Relaxed structures from a DFT study of an ordered monolayer of the phosphonic acid C11H23O3P (R-PO(OH)2 → RPO3H* + H*, R = undec-10-enyl, H* on a surface anion) on bare Cu2O(111)

They can include metastable forms, forms that only their symmetry keeps from distorting, and reference structures, such as a clean host or a free molecule. Many lattices were held, and may come from another functional. Learned potentials proposed many of the starting structures, and made any amorphous part.

A slab (33 C, 32 Cu, 69 H, 25 O and 3 P atoms), relaxed in rev-vdW-DF2 with the first 24 atoms held:
162
Lattice="0 10.3618 0 -5.9824 0 0 0 0 42" pbc="T T F"
O -2.482 1.739 1
O -5.474 6.92 1
Cu -1.04 2.603 1.627
Cu -4.031 7.784 1.627
Cu -2.604 0.077 1.687
Cu -3.858 2.662 1.716
Cu -5.595 5.258 1.687
Cu -0.867 7.843 1.716
O -5.477 3.472 2.111
O -2.486 8.653 2.111
Cu -2.011 4.684 2.224
Cu -5.002 9.865 2.224
O -0.15 0.395 3.472
O -3.141 5.576 3.472
Cu -5.933 3.676 3.914
Cu -2.941 8.857 3.914
Cu -4.649 1.229 4.211
Cu -1.657 1.218 4.158
Cu -4.649 6.399 4.158
Cu -1.658 6.41 4.211
Cu -3.211 3.872 4.253
Cu -0.219 9.053 4.253
O -3.14 2.11 4.836
O -0.149 7.291 4.836
O -0.223 3.899 5.784
O -3.237 8.963 5.783
Cu -0.237 2.169 6.493
Cu -4.704 9.891 6.506
Cu -1.745 9.871 6.475
Cu -4.7 4.703 6.588
Cu -1.721 4.697 6.593
Cu -3.199 7.245 6.579
Cu -3.257 2.234 6.662
Cu -0.117 7.138 6.668
O -0.248 0.42 7.154
O -3.207 5.529 7.39
O -3.364 2.347 8.496
O -0.101 7.086 8.515
Cu -1.645 8.097 8.658
Cu -3.255 0.535 8.832
Cu -4.591 8.11 8.849
Cu -0.33 0.558 9.005
Cu -1.82 3.101 9.139
Cu -4.878 3.049 9.248
Cu -0.25 5.431 9.287
Cu -3.169 5.711 9.271
O -3.088 9.108 9.331
O -0.374 3.766 10.123
H -2.873 9.02 10.312
O -0.396 0.668 10.867
H -0.555 3.62 11.127
O -3.232 5.942 11.17
O -1.835 8.133 11.341
O -3.854 0.438 11.356
H -0.325 8.452 11.445
O -5.334 8.788 11.511
P -5.288 0.004 11.719
H -3.525 4.511 11.931
P -2.341 6.881 12.042
H -3.161 0.988 12.199
O -3.657 3.626 12.408
O -1.057 6.096 12.519
O -1.082 3.568 12.577
H -1.066 5.065 12.577
O -2.548 1.49 13.078
P -2.39 3.006 13.144
H -3.59 8.411 13.333
C -5.547 0.347 13.474
H -5.822 1.415 13.539
H -5.227 6.671 13.523
C -3.203 7.402 13.546
H -1.554 9.881 13.662
H -4.554 0.245 13.949
H -4.084 5.463 14.072
C -4.321 6.537 14.129
H -0.261 8.774 14.16
C -0.592 9.827 14.19
H -2.384 7.527 14.277
C -2.454 3.456 14.896
H -2.387 4.557 14.971
H -4.603 3.259 15.116
H -1.524 3.063 15.347
H -3.688 1.812 15.557
C -3.685 2.914 15.63
H -0.735 6.557 15.643
C -4.585 6.921 15.585
C -0.777 10.278 15.641
H -0.936 1.011 15.659
H -4.694 8.02 15.663
H -2.879 9.814 15.799
H -5.743 5.159 16.104
C -5.812 6.259 16.208
H -3.691 6.673 16.194
H -5.823 10.102 16.209
H -1.819 8.505 16.335
C -1.945 9.604 16.358
C -3.735 3.324 17.103
H -3.75 4.428 17.183
H -5.87 3.04 17.31
H -2.803 2.999 17.608
C -5.966 6.633 17.681
H -2.195 0.803 17.837
H -4.907 1.632 17.768
C -4.941 2.737 17.835
H -2.126 6.366 17.842
H -0.015 7.737 17.774
C -2.106 10.061 17.808
H -4.234 9.698 17.97
H -5.054 6.318 18.227
H -1.189 4.936 18.286
C -1.209 6.039 18.371
H -1.181 9.821 18.371
H -3.233 8.334 18.476
C -3.307 9.438 18.52
C -5.035 3.152 19.303
H -5.064 4.255 19.374
H -1.194 2.895 19.501
H -4.114 2.84 19.835
C -1.298 6.444 19.842
H -0.253 1.458 19.907
H -1.288 7.548 19.917
H -3.487 0.628 20.018
C -0.27 2.56 20.014
H -3.443 6.231 20.033
C -3.438 9.884 19.975
H -5.574 9.592 20.156
H -0.385 6.101 20.368
H -2.536 4.798 20.53
H -2.517 9.604 20.525
C -2.529 5.903 20.567
H -4.618 8.193 20.651
C -4.652 9.297 20.695
C -0.352 2.914 21.498
H -0.358 4.014 21.625
H -2.495 2.817 21.828
H -1.682 1.249 21.885
H -5.415 2.564 22.006
C -2.601 6.373 22.026
H -2.544 7.481 22.03
H -4.717 0.499 22.176
C -1.578 2.308 22.184
H -4.794 6.188 22.223
C -4.749 9.753 22.158
H -0.959 9.556 22.362
H -1.712 6.024 22.584
C -3.851 5.945 22.732
H -3.86 9.418 22.722
C -0.011 9.282 22.846
C -1.52 2.383 23.717
C -3.898 5.325 23.914
H -1.343 3.437 24.01
C -0.048 8.568 23.974
H -0.656 1.799 24.084
H -3.697 2.426 24.083
C -2.781 1.884 24.355
H -4.848 5.053 24.381
H -0.994 8.254 24.423
H -2.988 5.075 24.466
H -5.113 8.263 24.486
C -2.864 0.84 25.183
H -1.973 0.274 25.472
H -3.819 0.514 25.6

A slab (33 C, 32 Cu, 69 H, 25 O and 3 P atoms), relaxed in rev-vdW-DF2 with the first 24 atoms held:
162
Lattice="0 10.3618 0 -5.9824 0 0 0 0 42" pbc="T T F"
O -2.482 1.739 1
O -5.474 6.92 1
Cu -1.04 2.603 1.627
Cu -4.031 7.784 1.627
Cu -2.604 0.077 1.687
Cu -3.858 2.662 1.716
Cu -5.595 5.258 1.687
Cu -0.867 7.843 1.716
O -5.477 3.472 2.111
O -2.486 8.653 2.111
Cu -2.011 4.684 2.224
Cu -5.002 9.865 2.224
O -0.15 0.395 3.472
O -3.141 5.576 3.472
Cu -5.933 3.676 3.914
Cu -2.941 8.857 3.914
Cu -4.649 1.229 4.211
Cu -1.657 1.218 4.158
Cu -4.649 6.399 4.158
Cu -1.658 6.41 4.211
Cu -3.211 3.872 4.253
Cu -0.219 9.053 4.253
O -3.14 2.11 4.836
O -0.149 7.291 4.836
O -0.225 3.894 5.784
O -3.236 8.955 5.782
Cu -0.239 2.165 6.492
Cu -4.702 9.884 6.503
Cu -1.744 9.864 6.472
Cu -4.703 4.697 6.588
Cu -1.721 4.691 6.594
Cu -3.2 7.237 6.578
Cu -3.252 2.233 6.662
Cu -0.127 7.13 6.667
O -0.246 0.414 7.146
O -3.208 5.522 7.387
O -3.358 2.34 8.495
O -0.107 7.067 8.514
Cu -1.645 8.083 8.67
Cu -3.257 0.524 8.813
Cu -4.599 8.098 8.838
Cu -0.325 0.545 8.996
Cu -1.812 3.087 9.141
Cu -4.873 3.037 9.252
Cu -0.249 5.412 9.29
Cu -3.181 5.697 9.266
O -3.096 9.098 9.318
O -0.368 3.749 10.13
H -2.896 9.024 10.302
O -0.4 0.646 10.855
H -0.554 3.601 11.132
O -3.251 5.923 11.162
O -1.843 8.105 11.329
O -3.86 0.399 11.356
H -0.338 8.422 11.43
O -5.346 8.759 11.494
P -5.3 10.335 11.71
H -3.54 4.488 11.91
P -2.36 6.861 12.035
H -3.183 0.954 12.188
O -3.672 3.597 12.375
O -1.089 6.069 12.531
O -1.099 3.547 12.581
H -1.094 5.036 12.581
O -2.567 1.469 13.074
P -2.414 2.985 13.135
H -3.612 8.399 13.319
C -5.573 0.315 13.461
H -5.848 1.383 13.524
H -5.252 6.655 13.471
C -3.231 7.387 13.53
H -1.581 9.846 13.605
H -4.588 0.209 13.949
H -4.117 5.446 14.033
C -4.357 6.52 14.092
H -0.298 8.743 14.136
C -0.632 9.796 14.156
H -2.418 7.504 14.269
C -2.508 3.443 14.884
H -2.452 4.544 14.961
H -4.659 3.228 15.066
H -1.583 3.056 15.351
H -3.74 1.785 15.509
C -4.648 6.895 15.545
H -1.027 0.978 15.611
C -3.747 2.887 15.593
H -0.796 6.513 15.562
H -4.767 7.993 15.628
C -0.854 10.248 15.601
H -2.953 9.761 15.714
H -5.8 5.12 16.025
C -5.881 6.218 16.14
H -3.764 6.65 16.169
H -5.91 10.084 16.189
H -1.888 8.461 16.263
C -2.028 9.558 16.291
C -3.825 3.279 17.069
H -5.958 2.959 17.247
H -3.862 4.381 17.163
H -2.896 2.963 17.583
C -0.084 6.574 17.614
H -4.978 1.556 17.683
H -2.219 6.244 17.732
H -0.146 7.675 17.718
C -2.226 9.998 17.74
H -2.34 0.738 17.781
C -5.03 2.659 17.775
H -4.348 9.591 17.86
H -1.249 4.836 18.175
H -5.156 6.276 18.173
C -1.304 5.937 18.275
H -3.327 8.237 18.349
H -1.308 9.771 18.319
C -3.425 9.337 18.418
C -5.145 3.036 19.251
H -1.299 2.723 19.43
H -5.201 4.136 19.352
C -1.437 6.315 19.749
H -0.325 1.298 19.798
H -4.22 2.733 19.781
H -1.489 7.417 19.841
C -0.369 2.396 19.938
H -3.57 5.989 19.891
C -3.589 9.742 19.882
H -3.672 0.482 19.953
H -5.719 9.381 20.033
H -0.517 6.014 20.288
H -2.6 4.592 20.368
C -2.652 5.694 20.436
H -2.667 9.475 20.436
H -4.724 7.998 20.498
C -4.793 9.1 20.571
C -0.464 2.703 21.431
H -0.503 3.797 21.59
H -1.748 0.991 21.763
H -2.603 2.538 21.752
H -5.517 2.365 21.929
C -2.784 6.112 21.907
H -2.795 7.221 21.949
H -4.964 5.789 22.022
C -4.914 9.511 22.045
H -4.937 0.256 22.093
C -1.673 2.043 22.095
H -1.114 9.211 22.25
H -1.891 5.795 22.477
C -4.026 5.585 22.557
H -4.01 9.205 22.602
C -0.152 8.96 22.719
C -1.621 2.071 23.629
C -4.077 4.922 23.715
C -0.15 8.205 23.82
H -0.747 1.493 23.982
H -3.799 2.06 23.99
H -1.464 3.118 23.955
H -5.024 4.575 24.136
C -2.873 1.53 24.251
H -3.173 4.711 24.294
H -1.078 7.833 24.262
H -5.199 7.922 24.315
C -2.938 0.464 25.053
H -2.038 10.268 25.33
H -3.888 0.112 25.461

A slab (33 C, 32 Cu, 69 H, 25 O and 3 P atoms), relaxed in rev-vdW-DF2 with the first 24 atoms held:
162
Lattice="0 10.3618 0 -5.9824 0 0 0 0 42" pbc="T T F"
O -2.482 1.739 1
O -5.474 6.92 1
Cu -1.04 2.603 1.627
Cu -4.031 7.784 1.627
Cu -2.604 0.077 1.687
Cu -3.858 2.662 1.716
Cu -5.595 5.258 1.687
Cu -0.867 7.843 1.716
O -5.477 3.472 2.111
O -2.486 8.653 2.111
Cu -2.011 4.684 2.224
Cu -5.002 9.865 2.224
O -0.15 0.395 3.472
O -3.141 5.576 3.472
Cu -5.933 3.676 3.914
Cu -2.941 8.857 3.914
Cu -4.649 1.229 4.211
Cu -1.657 1.218 4.158
Cu -4.649 6.399 4.158
Cu -1.658 6.41 4.211
Cu -3.211 3.872 4.253
Cu -0.219 9.053 4.253
O -3.14 2.11 4.836
O -0.149 7.291 4.836
O -0.247 3.847 5.78
O -3.224 8.99 5.783
Cu -0.19 2.119 6.527
Cu -4.738 4.7 6.53
Cu -4.705 9.844 6.529
Cu -1.732 9.856 6.524
Cu -1.716 4.708 6.601
Cu -3.253 7.287 6.562
Cu -3.08 1.998 6.663
Cu -0.337 7.315 6.664
O -0.218 0.362 7.216
O -3.254 5.562 7.289
O -2.979 1.942 8.496
O -0.548 7.374 8.49
Cu -4.518 2.905 8.795
Cu -1.448 2.927 8.848
Cu -0.326 5.595 8.996
Cu -0.157 0.509 9.071
Cu -3.648 5.716 9.116
Cu -4.984 8.2 9.057
Cu -3.274 0.257 9.165
Cu -2.082 8.146 9.153
O -5.936 3.837 9.567
O -3.542 8.963 9.991
H -5.863 3.655 10.563
O -0.272 0.604 10.907
O -3.854 5.618 11.035
H -3.717 8.896 10.998
O -1.34 6.062 11.151
O -2.324 3.67 11.278
H -1.412 3.313 11.66
P -2.492 5.193 11.66
H -1.069 7.353 11.839
O -0.056 2.936 12.041
P -0.073 1.407 12.189
H -4.772 6.082 12.19
O -0.761 8.221 12.347
O -4.226 8.815 12.485
H -4.439 0.03 12.724
H -2.344 1.361 12.812
O -4.682 1.005 12.881
O -5.119 6.456 13.084
P -5.37 8.001 13.077
H -1.543 10.204 13.187
C -1.435 0.937 13.277
C -2.517 5.241 13.46
H -4.49 4.31 13.627
H -1.476 5.004 13.751
H -2.695 6.289 13.754
H -3.163 3.259 14.068
C -3.518 4.299 14.143
C -1.354 1.359 14.749
H -1.365 2.461 14.835
C -5.539 8.429 14.813
H -5.715 9.516 14.871
H -3.47 1.063 15.053
H -1.62 7.856 15.113
H -0.392 1.041 15.195
H -4.54 8.255 15.258
H -2.485 10.013 15.427
C -2.523 0.754 15.534
H -0.459 6.568 15.466
C -3.713 4.694 15.606
C -0.635 7.653 15.573
H -3.898 5.785 15.662
H -5.811 4.212 15.764
H -4.741 2.876 16.196
H -2.774 4.519 16.17
C -4.868 3.971 16.295
C -2.571 1.114 17.018
H -2.646 2.212 17.132
C -0.676 8.022 17.055
H -4.688 0.716 17.227
H -0.809 9.116 17.162
H -2.759 7.516 17.328
H -1.621 0.825 17.51
H -5.679 7.79 17.519
H -3.652 9.704 17.626
C -3.742 0.441 17.737
H -1.644 6.202 17.711
C -4.998 4.345 17.77
C -1.786 7.296 17.811
H -5.104 5.445 17.863
H -1.129 3.937 17.974
H -4.053 4.093 18.293
H -0.09 2.565 18.363
C -0.182 3.662 18.479
C -3.851 0.788 19.221
H -3.954 1.883 19.341
C -1.861 7.665 19.29
H -5.966 0.363 19.424
H -1.983 8.761 19.393
H -3.961 7.211 19.54
H -2.905 0.518 19.732
H -0.897 7.421 19.778
H -4.913 9.349 19.764
C -5.014 0.081 19.916
H -2.884 5.859 19.895
C -0.279 4.013 19.962
C -2.997 6.953 20.023
H -2.39 3.59 20.136
H -0.369 5.112 20.075
H -5.315 3.737 20.467
H -1.352 2.237 20.593
C -1.452 3.336 20.668
C -5.109 0.363 21.415
C -3.074 7.279 21.513
H -5.27 1.443 21.593
H -3.164 8.374 21.653
H -1.23 10.238 21.723
H -5.193 6.965 21.798
H -0.125 8.859 21.77
H -4.139 0.123 21.894
H -4.228 5.501 21.967
H -2.122 6.993 22.003
C -1.587 3.743 22.14
C -0.238 9.914 22.091
H -3.75 3.293 22.196
H -1.608 4.851 22.191
C -4.24 6.579 22.209
H -0.695 3.436 22.716
C -2.826 3.199 22.785
C -0.212 9.959 23.59
C -4.235 6.741 23.737
H -2.292 10.152 23.949
C -2.892 2.634 23.993
H -4.052 7.806 23.979
H -0.428 6.896 24.081
H -5.203 9.871 24.054
H -3.393 6.168 24.166
H -3.837 2.269 24.402
C -5.527 6.304 24.359
C -1.289 10.055 24.374
H -2 2.509 24.612
C -5.674 5.268 25.188
H -4.817 4.658 25.491
H -1.211 10.045 25.463
H -0.667 4.995 25.596

A slab (11 C, 16 Cu, 23 H, 11 O and 1 P atoms), relaxed in rev-vdW-DF2 with the first 12 atoms held:
62
Lattice="2.9912 -5.1809 0 2.9912 5.1809 0 0 0 42" pbc="T T F"
O 3.5 1.739 1
Cu 1.951 -2.578 1.627
Cu 3.378 0.077 1.687
Cu 2.124 2.662 1.716
O 3.496 -1.709 2.111
Cu 0.98 -0.497 2.224
O 2.842 -4.786 3.472
Cu 3.041 -1.505 3.914
Cu 1.334 1.229 4.211
Cu 4.325 1.218 4.158
Cu 2.772 3.872 4.253
O 2.842 2.11 4.836
O 2.767 -1.36 5.783
Cu 1.29 -0.492 6.54
Cu 4.257 -0.506 6.545
Cu 2.78 -3.065 6.56
Cu 2.823 2.082 6.671
O 5.765 0.372 7.244
O 2.793 2.05 8.509
Cu 2.77 0.249 8.914
Cu 4.226 -2.257 8.961
Cu 1.316 -2.26 9.101
Cu 5.734 0.227 9.1
O 2.8 -1.398 9.804
H 3.075 -1.159 10.832
O 5.829 -0.028 10.931
O 3.594 -0.804 12.056
P 4.851 0.055 12.11
H 2.068 -2.931 12.161
O 4.337 1.59 12.249
H 1.601 0.777 13.004
H 3.221 3.848 13.446
C 2.81 4.863 13.594
C 0.939 0.692 13.884
H 3.491 -3.487 14.056
H 5.089 -0.376 14.436
H 3.463 1.549 14.626
H 2.28 -0.669 14.893
C 1.77 0.292 15.106
C 2.808 1.346 15.494
H 2.292 2.303 15.712
H 1.098 0.102 15.966
H 2.404 -3.046 16.184
H 4.144 -0.03 16.506
C 3.659 0.948 16.701
C 4.73 1.98 17.057
H 4.247 2.961 17.239
H 3.003 0.782 17.577
H 4.298 -2.367 17.769
H 3.08 -4.558 18.081
C 2.581 -3.588 18.273
C 3.633 -2.54 18.637
H 3.14 -1.571 18.841
H 4.909 1.419 19.143
H 3.297 3.41 19.335
H 1.942 1.252 19.662
C 1.491 2.247 19.856
C 2.577 3.237 20.148
H 3.831 -3.049 20.741
C 2.713 3.925 21.285
H 0.531 -0.536 21.427
H 5.009 -1.393 22.118

A slab (11 C, 16 Cu, 23 H, 11 O and 1 P atoms), relaxed in rev-vdW-DF2 with the first 12 atoms held:
62
Lattice="2.9912 -5.1809 0 2.9912 5.1809 0 0 0 42" pbc="T T F"
O 3.5 1.739 1
Cu 1.951 -2.578 1.627
Cu 3.378 0.077 1.687
Cu 2.124 2.662 1.716
O 3.496 -1.709 2.111
Cu 0.98 -0.497 2.224
O 2.842 -4.786 3.472
Cu 3.041 -1.505 3.914
Cu 1.334 1.229 4.211
Cu 4.325 1.218 4.158
Cu 2.772 3.872 4.253
O 2.842 2.11 4.836
O 2.78 -1.356 5.786
Cu 1.299 -0.494 6.55
Cu 2.786 -3.064 6.561
Cu 4.267 -0.5 6.551
Cu 2.801 2.095 6.671
O 2.782 -4.805 7.258
O 2.784 2.071 8.51
Cu 2.803 0.269 8.912
Cu 1.348 -2.238 8.977
Cu 2.857 -4.916 9.119
Cu 4.262 -2.239 9.095
O 2.781 -1.377 9.804
H 2.529 -1.13 10.836
O 5.791 0.051 10.96
O 2.046 -0.756 12.064
P 0.787 0.098 12.14
H 3.57 -2.889 12.219
O 1.296 1.63 12.327
H 4.05 0.806 13.09
H 2.424 3.846 13.438
C 2.838 4.855 13.618
C 4.717 0.675 13.961
H 2.174 -3.516 14.178
H 0.568 -0.416 14.449
H 2.226 1.545 14.769
H 3.36 -0.714 14.907
C 3.89 0.224 15.167
C 2.877 1.275 15.622
H 3.416 2.204 15.898
H 4.566 -0.026 16.008
H 3.336 -3.049 16.365
H 1.496 -0.12 16.544
C 2.016 0.825 16.803
C 3.979 -3.308 17.229
H 4.509 -2.374 17.505
H 2.669 0.578 17.664
H 1.475 -2.348 18.09
H 5.504 0.54 18.122
C 3.105 -3.748 18.404
C 2.174 -2.64 18.897
H 2.778 -1.739 19.118
H 0.765 1.103 19.237
H 3.682 1.318 19.932
C 4.365 2.16 20.152
C 3.594 3.316 20.715
H 1.656 2.457 20.761
H 2.087 -3.386 20.918
H 1.196 -0.965 20.932
C 2.281 3.334 20.956
H 4.775 -0.966 21.369

A slab (11 C, 16 Cu, 23 H, 11 O and 1 P atoms), relaxed in rev-vdW-DF2 with the first 12 atoms held:
62
Lattice="2.9912 -5.1809 0 2.9912 5.1809 0 0 0 42" pbc="T T F"
O 3.5 1.739 1
Cu 1.951 -2.578 1.627
Cu 3.378 0.077 1.687
Cu 2.124 2.662 1.716
O 3.496 -1.709 2.111
Cu 0.98 -0.497 2.224
O 2.842 -4.786 3.472
Cu 3.041 -1.505 3.914
Cu 1.334 1.229 4.211
Cu 4.325 1.218 4.158
Cu 2.772 3.872 4.253
O 2.842 2.11 4.836
O 2.78 -1.355 5.788
Cu 2.783 -3.063 6.562
Cu 1.302 -0.491 6.552
Cu 4.261 -0.498 6.561
Cu 2.809 2.109 6.671
O 2.781 -4.806 7.254
O 2.797 2.112 8.509
Cu 2.811 0.311 8.926
Cu 1.356 -2.184 8.967
Cu 2.872 -4.77 9.113
Cu 4.285 -2.196 9.13
O 2.788 -1.337 9.82
H 2.52 -1.172 10.832
O 2.87 -4.667 10.962
O 1.912 1.79 11.755
H 2.866 1.637 11.917
P 0.991 0.47 12.018
O 1.882 -0.761 12.081
H 4.421 -0.447 13.055
H 2.684 -3.406 13.491
C 3.15 -4.405 13.585
C 5.089 -0.29 13.921
H 2.598 3.92 14.098
H 0.924 0.847 14.378
H 2.547 -1.13 14.634
H 3.75 1.063 14.945
C 4.253 0.094 15.142
C 3.203 -0.954 15.509
H 3.707 -1.92 15.712
H 4.919 0.274 16.01
H 3.615 3.429 16.221
H 1.871 0.416 16.53
C 2.36 -0.56 16.721
C 1.296 -1.594 17.088
H 1.784 -2.573 17.267
H 3.023 -0.393 17.593
H 1.732 2.763 17.812
H 2.959 4.946 18.126
C 3.457 3.973 18.311
C 2.404 2.927 18.677
H 2.895 1.954 18.868
H 1.134 -1.039 19.177
H 2.744 -3.019 19.385
H 4.106 -0.871 19.721
C 4.557 -1.868 19.905
C 3.471 -2.859 20.194
H 2.223 3.42 20.786
C 3.344 -3.561 21.323
H 2.535 -4.282 21.462
H 1.055 1.744 22.152

A slab (16 Cu and 8 O atoms), relaxed in rev-vdW-DF2 with the first 12 atoms held:
24
Lattice="2.9912 -5.1809 0 2.9912 5.1809 0 0 0 42" pbc="T T F"
O 3.5 1.739 1
Cu 1.951 -2.578 1.627
Cu 3.378 0.077 1.687
Cu 2.124 2.662 1.716
O 3.496 -1.709 2.111
Cu 0.98 -0.497 2.224
O 2.842 -4.786 3.472
Cu 3.041 -1.505 3.914
Cu 1.334 1.229 4.211
Cu 4.325 1.218 4.158
Cu 2.772 3.872 4.253
O 2.842 2.11 4.836
O 2.764 -1.403 5.765
Cu 1.266 -0.527 6.438
Cu 4.283 -0.49 6.377
Cu 2.778 -3.119 6.504
Cu 2.803 1.843 6.695
O 5.778 0.335 7.189
O 2.785 1.376 8.529
Cu 2.547 4.198 8.548
Cu 2.89 -0.423 9.026
Cu 4.273 2.367 9.048
Cu 4.252 -2.918 9.109
O 2.785 -2.082 9.773
